Relaxed surfaces of TiCu3Te4 (P-43m)

Miller indices refer to the conventional cell with roughly a = 5.9 Å. A slab's termination, or an adsorbate's site, needn't be the most stable one. Unless it was free, the lattice is the bulk crystal's, which may come from another functional.

A (100) slab (6 Cu, 8 Te and 2 Ti atoms), relaxed in RPBE with the first 9 atoms held:
16
Lattice="6.1149 0 0 0 6.1149 0 0 0 25.4064" pbc="T T F"
Cu 0 0 6.518
Te 4.521 1.594 7.6
Te 1.594 4.521 7.6
Ti 0 0 9.157
Cu 3.057 0 9.157
Cu 0 3.057 9.157
Te 1.534 1.534 10.691
Te 4.581 4.581 10.691
Cu 0 0 12.215
Te 4.581 1.534 13.738
Te 1.534 4.581 13.738
Ti 0 0 15.269
Cu 3.057 0 15.293
Cu 0 3.057 15.293
Te 1.533 1.533 16.761
Te 4.582 4.582 16.761

A (100) slab with CO added as an adsorbate (1 C, 6 Cu, 1 O, 8 Te and 2 Ti atoms), relaxed in RPBE with the first 10 atoms held:
18
Lattice="6.1149 0 0 0 6.1149 0 0 0 25.4064" pbc="T T F"
Te 1.533 1.533 6.145
Te 4.582 4.582 6.145
Ti 0 0 7.638
Cu 3.057 0 7.614
Cu 0 3.057 7.614
Te 4.581 1.534 9.168
Te 1.534 4.581 9.168
Cu 0 0 10.691
Te 1.534 1.534 12.215
Te 4.581 4.581 12.215
Cu 3.058 -0.001 13.744
Cu 0 3.058 13.745
Ti 0 0 13.752
Te 4.565 1.551 15.297
Te 1.551 4.565 15.298
Cu 0.003 0.004 16.621
C 0.009 0.011 18.458
O 0.011 0.014 19.608
